Relaxed crystal structures

FeCrTe5 (Cmcm), relaxed in r2SCAN+rVV10:
{"group": "Cmcm", "cell": {"a": 4.239, "b": 7.199, "c": 25.908}, "sites": [["Fe", "4c", 0, 0.2806, 0.25], ["Cr", "4a", 0, 0, 0], ["Te", "4c", 0, 0.6161, 0.25], ["Te", "8f", 0, 0.2771, 0.1542], ["Te", "8f", 0, 0.3343, 0.5523]]}

FeCrTe5 (Pnnm), relaxed in r2SCAN+rVV10:
{"group": "Pnnm", "cell": {"a": 5.42, "b": 6.41, "c": 19.881}, "sites": [["Fe", "4e", 0, 0, 0.2032], ["Cr", "4e", 0, 0, 0.3993], ["Te", "4g", 0.1999, 0.3591, 0], ["Te", "8h", 0.2107, 0.3608, 0.2035], ["Te", "8h", 0.2158, 0.3785, 0.394]]}

FeCrTe5 (P21/c), relaxed in r2SCAN+rVV10:
{"group": "P2_1/c", "cell": {"a": 14.808, "b": 6.656, "c": 14.951, "beta": 90.05}, "sites": [["Cr", "4e", 0.3973, -0.0058, 0.7972], ["Cr", "4e", 0.9021, -0.0069, 0.2994], ["Fe", "4e", 0.1985, -0.0195, 0.3977], ["Fe", "4e", 0.2979, -0.0108, 0.0919], ["Te", "4e", 0.2268, 0.3749, 0.0757], ["Te", "4e", 0.4264, 0.3874, 0.4719], ["Te", "4e", 0.6263, 0.3839, 0.8777], ["Te", "4e", 0.828, 0.3729, 0.2768], ["Te", "4e", 0.0251, 0.3814, 0.6754], ["Te", "4e", 0.3751, 0.6236, 0.8704], ["Te", "4e", 0.5769, 0.621, 0.2754], ["Te", "4e", 0.7769, 0.6257, 0.6721], ["Te", "4e", 0.9783, 0.6155, 0.0746], ["Te", "4e", 0.177, 0.6251, 0.4732]]}

FeCrTe5 (Pmm2), relaxed in r2SCAN+rVV10:
{"group": "Pmm2", "cell": {"a": 15.852, "b": 3.717, "c": 6.319}, "sites": [["Cr", "2e", 0.1422, 0, 0.975], ["Fe", "2f", 0.3598, 0.5, -0.0035], ["Te", "1a", 0, 0, 0.2028], ["Te", "2f", 0.2167, 0.5, 0.224], ["Te", "2f", 0.0893, 0.5, 0.6982], ["Te", "1d", 0.5, 0.5, 0.777], ["Te", "2e", 0.291, 0, 0.7602], ["Te", "2e", 0.4104, 0, 0.2564]]}

FeCrTe5 (P21/c), relaxed in r2SCAN+rVV10:
{"group": "P2_1/n", "cell": {"a": 9.592, "b": 6.484, "c": 11.501, "beta": 104.75}, "sites": [["Cr", "4e", 0.4014, 0.003, 0.1996], ["Fe", "4e", 0.8038, 0.0019, 0.3976], ["Te", "4e", 0.9466, 0.3686, 0.0789], ["Te", "4e", 0.3654, 0.3756, 0.2858], ["Te", "4e", 0.7579, 0.3553, 0.477], ["Te", "4e", 0.167, 0.3618, 0.6879], ["Te", "4e", 0.5562, 0.3788, 0.8937]]}

FeCrTe5 (Pnnm), relaxed in r2SCAN+rVV10:
{"group": "Pnnm", "cell": {"a": 5.544, "b": 6.623, "c": 19.955}, "sites": [["Fe", "4e", 0, 0, 0.2004], ["Cr", "4e", 0, 0, 0.4002], ["Te", "4g", 0.2003, 0.3664, 0], ["Te", "8h", 0.2005, 0.3725, 0.4007], ["Te", "8h", 0.2039, 0.3656, 0.1999]]}

FeCrTe5 (P21/c), relaxed in r2SCAN+rVV10:
{"group": "P2_1/n", "cell": {"a": 23.935, "b": 6.661, "c": 9.408, "beta": 101.39}, "sites": [["Fe", "4e", 0.2001, -0.0015, 0.5977], ["Fe", "4e", 0.2003, -0.0165, 0.1018], ["Cr", "4e", 0.3998, -0.0056, 0.1975], ["Cr", "4e", 0.4005, -0.0049, 0.7039], ["Te", "4e", 0.1499, 0.3741, 0.0717], ["Te", "4e", 0.3536, 0.378, 0.6792], ["Te", "4e", 0.5525, 0.3684, 0.2841], ["Te", "4e", 0.7508, 0.3836, 0.8777], ["Te", "4e", 0.9513, 0.3785, 0.4766], ["Te", "4e", 0.2002, 0.6188, 0.4754], ["Te", "4e", 0.3993, 0.6181, 0.0776], ["Te", "4e", 0.6029, 0.6291, 0.6843], ["Te", "4e", 0.7985, 0.619, 0.2741], ["Te", "4e", 0.0005, 0.6188, 0.8762]]}

FeCrTe5 (P21/c), relaxed in r2SCAN+rVV10:
{"group": "P2_1/n", "cell": {"a": 10.371, "b": 5.572, "c": 13.873, "beta": 112.33}, "sites": [["Cr", "4e", 0.3991, 0.0015, 0.1999], ["Fe", "4e", 0.7925, -0.0009, 0.3986], ["Te", "4e", 0.9306, 0.2048, 0.147], ["Te", "4e", 0.3264, 0.2052, 0.3492], ["Te", "4e", 0.7285, 0.1971, 0.5495], ["Te", "4e", 0.127, 0.1932, 0.7481], ["Te", "4e", 0.5287, 0.2012, 0.9497]]}
